Relaxed structures: HfSe3 on PtS2

In the stack, the two sheets are strained by up to about 3% to share a cell.

The stack (Hf12Pt11S22Se36), relaxed in r2SCAN+rVV10:
81
Lattice="9.2684 0 0 0.5117 12.9214 0 0 0 26.0709" pbc="T T F"
S 2.002 0.394 7.016
S 7.943 1.565 7.015
S 4.618 2.741 7.018
S 1.29 3.91 7.015
S 7.235 5.084 7.01
S 3.915 6.266 7.009
S 0.59 7.441 6.999
S 6.541 8.619 7.003
S 3.217 9.798 7.004
S 9.166 10.973 7.003
S 5.839 12.144 7.011
Pt 1.913 5.873 8.24
Pt 7.861 7.047 8.237
Pt 4.541 8.225 8.238
Pt 1.216 9.398 8.235
Pt 7.165 10.573 8.24
Pt 3.841 11.747 8.248
Pt 0.003 -0.001 8.252
Pt 5.946 1.174 8.255
Pt 2.619 2.348 8.257
Pt 8.561 3.521 8.253
Pt 5.238 4.699 8.252
S 3.949 0.781 9.493
S 0.619 1.955 9.495
S 6.56 3.134 9.491
S 3.233 4.313 9.485
S 9.18 5.481 9.479
S 5.864 6.661 9.476
S 2.537 7.831 9.465
S 8.488 8.999 9.467
S 5.172 10.176 9.472
S 1.843 11.347 9.481
S 7.787 12.523 9.489
Se 2.247 1.225 12.891
Se 7.115 1.478 12.892
Se 8.508 3.381 12.891
Se 4.119 3.618 12.912
Se 5.505 5.527 12.901
Se 1.117 5.785 12.896
Se 2.509 7.69 12.942
Se 7.37 7.943 12.886
Se 8.768 9.843 12.913
Se 4.351 10.093 12.916
Se 5.759 11.986 12.879
Se 1.349 12.255 12.913
Hf 9.314 1.357 14.52
Hf 6.313 3.502 14.522
Hf 3.308 5.652 14.529
Hf 9.567 7.809 14.525
Hf 6.563 9.967 14.52
Hf 3.561 12.125 14.521
Se 4.68 1.35 15.49
Se 1.676 3.505 15.489
Se 7.94 5.658 15.489
Se 4.937 7.811 15.491
Se 1.931 9.967 15.491
Se 8.194 12.12 15.489
Se 1.547 0.276 16.493
Se 7.812 2.427 16.494
Se 4.81 4.58 16.497
Se 1.802 6.734 16.497
Se 8.066 8.889 16.494
Se 5.064 11.043 16.494
Hf 6.181 0.274 17.463
Hf 3.178 2.429 17.462
Hf 9.442 4.582 17.462
Hf 6.438 6.735 17.463
Hf 3.434 8.89 17.463
Hf 9.697 11.042 17.462
Se 8.384 0.146 19.083
Se 3.977 0.402 19.083
Se 5.379 2.3 19.084
Se 0.979 2.555 19.083
Se 2.374 4.456 19.084
Se 7.24 4.708 19.084
Se 8.639 6.607 19.083
Se 4.233 6.863 19.082
Se 5.635 8.761 19.084
Se 1.234 9.016 19.083
Se 2.63 10.917 19.083
Se 7.496 11.169 19.084
